Relaxed surfaces of AsICa2 (R-3m)

Miller indices refer to the conventional cell with roughly a = 4.3 Å, c = 22.5 Å. A slab's termination, or an adsorbate's site, needn't be the most stable one. Unless it was free, the lattice is the bulk crystal's, which may come from another functional.

A (0001) slab (4 As, 8 Ca and 4 I atoms), relaxed in r2SCAN:
16
Lattice="4.3834 0 0 0 7.5922 0 0 0 29.9373" pbc="T T F"
I 0 0.19 7.667
Ca 2.192 6.514 9.695
Ca 0 2.376 9.926
As 0 5.058 11.078
As 2.192 1.263 11.403
Ca 2.192 3.883 12.614
Ca 0 7.5 12.739
I 0 2.575 14.976
I 2.192 6.283 14.962
Ca 2.192 1.357 17.198
Ca 0 4.974 17.324
As 0 0.002 18.534
As 2.192 3.8 18.859
Ca 2.192 6.482 20.011
Ca 0 2.343 20.242
I 2.192 1.075 22.27

A (0001) slab (2 As, 4 Ca and 2 I atoms), relaxed in r2SCAN with the first 3 atoms held:
8
Lattice="4.3834 0 0 -2.1917 3.7961 0 0 0 27.6505" pbc="T T F"
As 2.192 1.265 11.239
Ca 0 0 12.682
I 0 2.531 14.969
I 0 0 7.652
Ca 0 2.531 9.476
Ca 2.192 1.265 17.088
As 0 0 18.655
Ca 0 2.531 19.978

A (10-14) slab (5 As, 10 Ca and 5 I atoms), relaxed in r2SCAN:
20
Lattice="4.3834 0 0 0 9.0139 0 0 0 28.0586" pbc="T T F"
I 2.192 2.406 7.653
Ca 0 5.023 7.732
As 2.192 6.831 7.749
Ca 0 8.735 7.995
Ca 2.192 7.121 10.657
As 0 0.011 10.881
I 0 4.497 10.929
Ca 2.192 1.909 11.1
Ca 0 0.236 13.776
As 2.192 2.132 14.029
I 2.192 6.639 14.029
Ca 0 4.027 14.283
Ca 2.192 2.354 16.958
I 0 8.78 17.129
As 0 4.252 17.177
Ca 2.192 6.156 17.402
Ca 0 4.542 20.064
As 2.192 6.446 20.309
Ca 0 8.254 20.326
I 2.192 1.857 20.406

A (10-17) slab (12 As, 24 Ca and 12 I atoms), relaxed in r2SCAN:
48
Lattice="8.7667 0 0 -2.1917 11.5797 0 0 0 29.6908" pbc="T T F"
I -0.002 6.886 7.468
Ca 2.048 4.629 8.486
Ca 6.72 4.627 8.491
As 4.383 2.858 8.695
As 0.003 2.68 8.879
Ca 2.248 1.024 9.248
Ca 6.522 1.032 9.26
I 2.215 10.144 9.883
I 6.535 10.12 9.891
Ca -0.008 7.676 10.74
Ca 4.391 7.729 10.96
As 2.203 5.806 11.141
As 6.564 5.793 11.15
Ca 4.379 3.916 11.424
Ca 0.005 3.893 11.535
I 2.216 1.442 12.469
I 6.55 1.447 12.479
Ca 6.572 10.567 13.289
Ca 2.196 10.58 13.359
As 0.002 8.69 13.557
As 4.382 8.68 13.661
Ca 2.169 6.792 13.872
Ca 6.599 6.791 13.878
I 0.003 4.34 14.849
I 4.38 4.336 14.842
Ca 2.214 1.884 15.818
Ca 6.551 1.885 15.813
As -2.191 11.575 16.03
As 2.19 11.566 16.134
Ca -0.004 9.675 16.331
Ca 4.387 9.688 16.402
I 2.167 7.234 17.222
I 6.6 7.229 17.212
Ca 4.378 4.783 18.156
Ca 0.004 4.76 18.267
As 6.586 2.883 18.541
As 2.18 2.87 18.55
Ca -0.008 0.947 18.731
Ca 4.391 1 18.951
I -0.024 10.111 19.808
I 4.424 10.136 19.8
Ca 6.628 7.644 20.43
Ca 2.136 7.652 20.443
As 4.38 5.996 20.812
As 0.001 5.818 20.996
Ca 2.335 4.047 21.204
Ca 6.43 4.049 21.2
I 4.386 1.79 22.223
